Relaxed crystal structures

Hg5Al2Te8 (I-4m2), relaxed in r2SCAN+rVV10:
{"group": "I-4m2", "cell": {"a": 8.968, "c": 12.366}, "sites": [["Hg", "2a", 0, 0, 0], ["Hg", "8h", 0.225, 0.725, 0.25], ["Al", "4f", 0, 0.5, 0.0008], ["Te", "8i", 0.2398, 0, 0.5989], ["Te", "8i", 0.261, 0, 0.1275]]}

Mg3Al2SnTe8 (P-4), relaxed in r2SCAN+rVV10:
{"group": "P-4", "cell": {"a": 6.077, "c": 12.612}, "sites": [["Sn", "1a", 0, 0, 0], ["Mg", "1c", 0.5, 0.5, 0], ["Al", "1b", 0, 0, 0.5], ["Al", "1d", 0.5, 0.5, 0.5], ["Mg", "2g", 0, 0.5, 0.2541], ["Te", "4h", 0.2739, 0.2241, 0.1379], ["Te", "4h", 0.7282, 0.2306, 0.3764]]}

AlTe2Br4 (I4/mmm), relaxed in r2SCAN+rVV10:
{"group": "I4/mmm", "cell": {"a": 8.997, "c": 12.616}, "sites": [["Te", "8h", 0.1518, 0.1518, 0], ["Al", "4d", 0, 0.5, 0.25], ["Br", "16n", 0, 0.2911, 0.3549]]}

Hg3AlTe3Br3 (R3), relaxed in r2SCAN+rVV10:
{"group": "R3", "cell": {"a": 7.571, "c": 19.803}, "sites": [["Te", "3a", 0, 0, 0.003], ["Te", "3a", 0, 0, 0.3942], ["Te", "3a", 0, 0, 0.5906], ["Al", "3a", 0, 0, 0.1341], ["Hg", "9b", 0.3824, -0.0001, 0.9917], ["Br", "9b", 0.3324, 0.1911, 0.1718]]}

Mg3AlTe3Br3 (R3), relaxed in r2SCAN+rVV10:
{"group": "R3", "cell": {"a": 7.709, "c": 19.482}, "sites": [["Te", "3a", 0, 0, 0.003], ["Te", "3a", 0, 0, 0.3756], ["Te", "3a", 0, 0, 0.6061], ["Al", "3a", 0, 0, 0.1339], ["Mg", "9b", 0.3451, -0.0276, 0.9682], ["Br", "9b", 0.3275, 0.1592, 0.1759]]}

Hg4Al2GeTe5Br8 (I-4), relaxed in r2SCAN+rVV10:
{"group": "I-4", "cell": {"a": 7.96, "c": 19.82}, "sites": [["Te", "2a", 0, 0, 0], ["Al", "2b", 0, 0, 0.5], ["Ge", "2c", 0, 0.5, 0.25], ["Al", "2d", 0, 0.5, 0.75], ["Hg", "8g", 0.0924, 0.2626, 0.0877], ["Te", "8g", 0.2471, 0.4883, 0.1666], ["Br", "8g", 0.5062, 0.2357, 0.0503], ["Br", "8g", 0.2565, -0.0264, 0.1867]]}

Mg4HgAl2Te8 (I-4m2), relaxed in r2SCAN+rVV10:
{"group": "I-4m2", "cell": {"a": 8.941, "c": 12.328}, "sites": [["Hg", "2a", 0, 0, 0], ["Mg", "8h", 0.2357, 0.7357, 0.25], ["Al", "4f", 0, 0.5, 0.0105], ["Te", "8i", 0.2419, 0, 0.607], ["Te", "8i", 0.2644, 0, 0.1259]]}

Mg4HgAl2Te4Se4 (I-4m2), relaxed in r2SCAN+rVV10:
{"group": "I-4m2", "cell": {"a": 8.76, "c": 11.758}, "sites": [["Hg", "2a", 0, 0, 0], ["Mg", "8h", 0.2243, 0.7243, 0.25], ["Al", "4f", 0, 0.5, 0.0162], ["Se", "8i", 0.2609, 0, 0.6112], ["Te", "8i", 0.2651, 0, 0.1299]]}

Hg4Al6Te13 (I-43m), relaxed in r2SCAN+rVV10:
{"group": "I-43m", "cell": {"a": 11.977}, "sites": [["Te", "2a", 0, 0, 0], ["Hg", "8c", 0.1355, 0.1355, 0.1355], ["Al", "12d", 0.25, 0.5, 0], ["Te", "24g", 0.1437, 0.1437, 0.3773]]}

Mg4HgAl2Te8 (I-4m2), relaxed in HSEsol:
{"group": "I-4m2", "cell": {"a": 8.89, "c": 12.269}, "sites": [["Hg", "2a", 0, 0, 0], ["Mg", "8h", 0.2351, 0.7351, 0.25], ["Al", "4f", 0, 0.5, 0.0096], ["Te", "8i", 0.2418, 0, 0.6058], ["Te", "8i", 0.2635, 0, 0.1257]]}
